Relaxed crystal structures

Ba2MgCl6 (C2/m), relaxed in r2SCAN+rVV10:
{"group": "C2/m", "cell": {"a": 11.984, "b": 6.78, "c": 7.055, "beta": 125.98}, "sites": [["Ba", "4i", 0.2472, 0, 0.7516], ["Mg", "2a", 0, 0, 0], ["Cl", "4i", 0.2479, 0, 0.3188], ["Cl", "8j", 0.9626, 0.2507, 0.2079]]}

BaBe2Cl6 (P-1), relaxed in r2SCAN+rVV10:
{"group": "P-1", "cell": {"a": 6.543, "b": 5.718, "c": 6.027, "alpha": 85.5, "beta": 80.68, "gamma": 107.01}, "sites": [["Ba", "1a", 0, 0, 0], ["Be", "2i", 0.524, 0.3689, 0.1926], ["Cl", "2i", 0.4819, 0.7171, 0.1401], ["Cl", "2i", 0.818, 0.4104, 0.2545], ["Cl", "2i", 0.2645, 0.1401, 0.3916]]}

MgBe2Cl6 (P-1), relaxed in r2SCAN+rVV10:
{"group": "P-1", "cell": {"a": 6.051, "b": 5.986, "c": 6.145, "alpha": 60.94, "beta": 79.93, "gamma": 70.34}, "sites": [["Mg", "1a", 0, 0, 0], ["Be", "2i", 0.3428, 0.5473, 0.6889], ["Cl", "2i", 0.7205, 0.4272, 0.6462], ["Cl", "2i", 0.246, 0.262, 0.9834], ["Cl", "2i", 0.2502, 0.9004, 0.6794]]}

BaBe2Cl6 (C2), relaxed in r2SCAN+rVV10:
{"group": "C2", "cell": {"a": 11.108, "b": 5.067, "c": 7.22, "beta": 89.84}, "sites": [["Ba", "2a", 0, 0, 0], ["Be", "4c", 0.7917, 0.3222, 0.3521], ["Cl", "4c", 0.6567, 0.566, 0.4355], ["Cl", "4c", 0.7281, 0.1057, 0.146], ["Cl", "4c", 0.9405, 0.5069, 0.2662]]}

BaBe2Cl6 (P1), relaxed in r2SCAN+rVV10:
{"group": "P1", "cell": {"a": 5.746, "b": 6.118, "c": 6.068, "alpha": 81.12, "beta": 76.61, "gamma": 96.45}, "sites": [["Ba", "1a", 0, 0, 0], ["Be", "1a", 0.3558, 0.7842, 0.4292], ["Be", "1a", 0.7869, 0.4792, 0.5618], ["Cl", "1a", 0.4227, 0.7245, 0.1136], ["Cl", "1a", 0.8535, 0.4138, 0.2491], ["Cl", "1a", 0.2356, 0.0735, 0.4445], ["Cl", "1a", 0.671, 0.7925, 0.5386], ["Cl", "1a", 0.1054, 0.5453, 0.6742], ["Cl", "1a", 0.5816, 0.2521, 0.819]]}

BaBe2Cl6 (C2), relaxed in r2SCAN:
{"group": "C2", "cell": {"a": 11.31, "b": 5.176, "c": 7.274, "beta": 87.35}, "sites": [["Ba", "2a", 0, 0, 0], ["Be", "4c", 0.7917, 0.3383, 0.351], ["Cl", "4c", 0.6612, 0.5852, 0.44], ["Cl", "4c", 0.7304, 0.1312, 0.147], ["Cl", "4c", 0.9422, 0.5103, 0.2612]]}

RaBe2Cl6 (C2), relaxed in r2SCAN+rVV10:
{"group": "C2", "cell": {"a": 11.172, "b": 5.061, "c": 7.338, "beta": 91.5}, "sites": [["Ra", "2a", 0, 0, 0], ["Be", "4c", 0.7891, 0.3053, 0.3542], ["Cl", "4c", 0.6557, 0.548, 0.4375], ["Cl", "4c", 0.7221, 0.0897, 0.1489], ["Cl", "4c", 0.9345, 0.4961, 0.2731]]}

RaBe2Cl6 (P1), relaxed in r2SCAN+rVV10:
{"group": "P1", "cell": {"a": 5.821, "b": 6.121, "c": 6.12, "alpha": 81.21, "beta": 77.43, "gamma": 97.33}, "sites": [["Ra", "1a", 0, 0, 0], ["Be", "1a", 0.3596, 0.7913, 0.434], ["Be", "1a", 0.7871, 0.489, 0.5671], ["Cl", "1a", 0.4246, 0.724, 0.1251], ["Cl", "1a", 0.8539, 0.4241, 0.2581], ["Cl", "1a", 0.2456, 0.0818, 0.4406], ["Cl", "1a", 0.6706, 0.7997, 0.5492], ["Cl", "1a", 0.1065, 0.5553, 0.6782], ["Cl", "1a", 0.5837, 0.2618, 0.8207]]}

RaBe2Cl6 (P-1), relaxed in r2SCAN+rVV10:
{"group": "P-1", "cell": {"a": 4.943, "b": 6.072, "c": 7.704, "alpha": 83.84, "beta": 89.26, "gamma": 64.16}, "sites": [["Ra", "1a", 0, 0, 0], ["Be", "2i", 0.9577, 0.5881, 0.6567], ["Cl", "2i", 0.1272, 0.6853, 0.4281], ["Cl", "2i", 0.2721, 0.4496, 0.851], ["Cl", "2i", 0.5998, 0.8713, 0.7288]]}
